Relaxed crystal structures

TbRe4Ge2 (Cmmm), relaxed in r2SCAN:
{"group": "Cmmm", "cell": {"a": 4.14, "b": 14.349, "c": 4.078}, "sites": [["Tb", "2a", 0, 0, 0], ["Re", "4i", 0, 0.3019, 0], ["Re", "4j", 0, 0.192, 0.5], ["Ge", "4j", 0, 0.4138, 0.5]]}

MoTc2Ge (P42/mmc), relaxed in r2SCAN:
{"group": "P4_2/mmc", "cell": {"a": 4.873, "c": 4.878}, "sites": [["Mo", "2e", 0, 0, 0.25], ["Tc", "4k", 0.2514, 0.5, 0.5], ["Ge", "2c", 0, 0.5, 0]]}

VTc6Ge (P-6m2), relaxed in r2SCAN:
{"group": "P-6m2", "cell": {"a": 5.42, "c": 4.421}, "sites": [["Ge", "1a", 0, 0, 0], ["Tc", "3j", 0.5016, 0.4984, 0], ["V", "1f", "2/3", "1/3", 0.5], ["Tc", "3k", 0.1643, 0.8357, 0.5]]}

VTc6Ge (P4/mmm), no spin, relaxed in r2SCAN:
{"group": "P4/mmm", "cell": {"a": 4.295, "c": 6.108}, "sites": [["V", "1a", 0, 0, 0], ["Ge", "1d", 0.5, 0.5, 0.5], ["Tc", "1b", 0, 0, 0.5], ["Tc", "1c", 0.5, 0.5, 0], ["Tc", "4i", 0, 0.5, 0.2499]]}

Ru2NbGe (Fm-3m), relaxed in PBEsol:
{"group": "Fm-3m", "cell": {"a": 6.134}, "sites": [["Ge", "4a", 0, 0, 0], ["Nb", "4b", 0.5, 0.5, 0.5], ["Ru", "8c", 0.25, 0.25, 0.25]]}

TiMo2Ge (Fm-3m), relaxed in PBEsol:
{"group": "Fm-3m", "cell": {"a": 6.195}, "sites": [["Ge", "4a", 0, 0, 0], ["Ti", "4b", 0.5, 0.5, 0.5], ["Mo", "8c", 0.25, 0.25, 0.25]]}

Mo4TcGeB2 (I4/mcm), relaxed in r2SCAN:
{"group": "I4/mcm", "cell": {"a": 6.052, "c": 11.075}, "sites": [["Tc", "4c", 0, 0, 0], ["Mo", "16l", 0.1578, 0.6578, 0.1373], ["Ge", "4a", 0, 0, 0.25], ["B", "8h", 0.3698, 0.8698, 0]]}

Mo2TcGe (P42/mmc), relaxed in PBEsol:
{"group": "P4_2/mmc", "cell": {"a": 4.869, "c": 4.898}, "sites": [["Tc", "2e", 0, 0, 0.25], ["Mo", "4k", 0.2498, 0.5, 0.5], ["Ge", "2c", 0, 0.5, 0]]}

Mo6IrGe (Pm-3), relaxed in r2SCAN:
{"group": "Pm-3", "cell": {"a": 4.954}, "sites": [["Ge", "1a", 0, 0, 0], ["Ir", "1b", 0.5, 0.5, 0.5], ["Mo", "6f", 0.2456, 0, 0.5]]}

Tc4GeSi (P4/mmm), relaxed in PBEsol:
{"group": "P4/mmm", "cell": {"a": 2.926, "c": 9.397}, "sites": [["Ge", "1a", 0, 0, 0], ["Tc", "2h", 0.5, 0.5, 0.1653], ["Tc", "2g", 0, 0, 0.344], ["Si", "1d", 0.5, 0.5, 0.5]]}

Tc6GeSi (P4/mmm), relaxed in PBEsol:
{"group": "P4/mmm", "cell": {"a": 2.912, "c": 12.846}, "sites": [["Ge", "1a", 0, 0, 0], ["Tc", "2h", 0.5, 0.5, 0.1222], ["Tc", "2g", 0, 0, 0.2535], ["Tc", "2h", 0.5, 0.5, 0.3864], ["Si", "1b", 0, 0, 0.5]]}

Tc8GeSi (Amm2), relaxed in r2SCAN:
{"group": "Amm2", "cell": {"a": 4.332, "b": 2.83, "c": 22.901}, "sites": [["Ge", "2a", 0, 0, 0], ["Tc", "2a", 0, 0, 0.2027], ["Tc", "2a", 0, 0, 0.4018], ["Tc", "2a", 0, 0, 0.604], ["Tc", "2a", 0, 0, 0.8004], ["Tc", "2b", 0.5, 0, 0.0681], ["Si", "2b", 0.5, 0, 0.2695], ["Tc", "2b", 0.5, 0, 0.4656], ["Tc", "2b", 0.5, 0, 0.6685], ["Tc", "2b", 0.5, 0, 0.8635]]}

Tc11Ge (Pmm2), no spin, relaxed in r2SCAN:
{"group": "Pmm2", "cell": {"a": 8.197, "b": 4.37, "c": 4.747}, "sites": [["Ge", "1a", 0, 0, 0], ["Tc", "2e", 0.3357, 0, -0.0067], ["Tc", "2e", 0.1681, 0, 0.5011], ["Tc", "1c", 0.5, 0, 0.4926], ["Tc", "1b", 0, 0.5, 0.3162], ["Tc", "2f", 0.336, 0.5, 0.3336], ["Tc", "2f", 0.1659, 0.5, 0.8281], ["Tc", "1d", 0.5, 0.5, 0.837]]}

Tc8RhGe (Amm2), relaxed in r2SCAN:
{"group": "Amm2", "cell": {"a": 4.345, "b": 13.666, "c": 4.761}, "sites": [["Ge", "2a", 0, 0, 0], ["Tc", "4d", 0, 0.2, 0.9854], ["Tc", "4d", 0, 0.3956, -0.0022], ["Rh", "2b", 0.5, 0, 0.3052], ["Tc", "4e", 0.5, 0.2008, 0.3254], ["Tc", "4e", 0.5, 0.3995, 0.3087]]}

Mo9TcGe2B4 (Cm), no spin, relaxed in r2SCAN:
{"group": "Cm", "cell": {"a": 8.6, "b": 8.583, "c": 7.006, "beta": 127.73}, "sites": [["Mo", "2a", 0, 0, 0], ["Mo", "2a", 0.2766, 0, 0.5507], ["Mo", "2a", 0.5971, 0, 0.5518], ["Mo", "4b", 0.0485, 0.249, 0.2769], ["Mo", "4b", 0.1621, 0.3415, 0.0051], ["Mo", "4b", 0.4351, 0.3404, 0.553], ["Tc", "2a", 0.3193, 0, 0.0098], ["Ge", "4b", 0.298, 0.2466, 0.7798], ["B", "2a", 0.669, 0, 0.2753], ["B", "2a", 0.9273, 0, 0.2793], ["B", "4b", 0.299, 0.1254, 0.277]]}

VMo4GeB2 (I4/mcm), relaxed in r2SCAN:
{"group": "I4/mcm", "cell": {"a": 5.987, "c": 11.153}, "sites": [["V", "4c", 0, 0, 0], ["Mo", "16l", 0.1658, 0.6658, 0.1345], ["Ge", "4a", 0, 0, 0.25], ["B", "8h", 0.377, 0.877, 0]]}
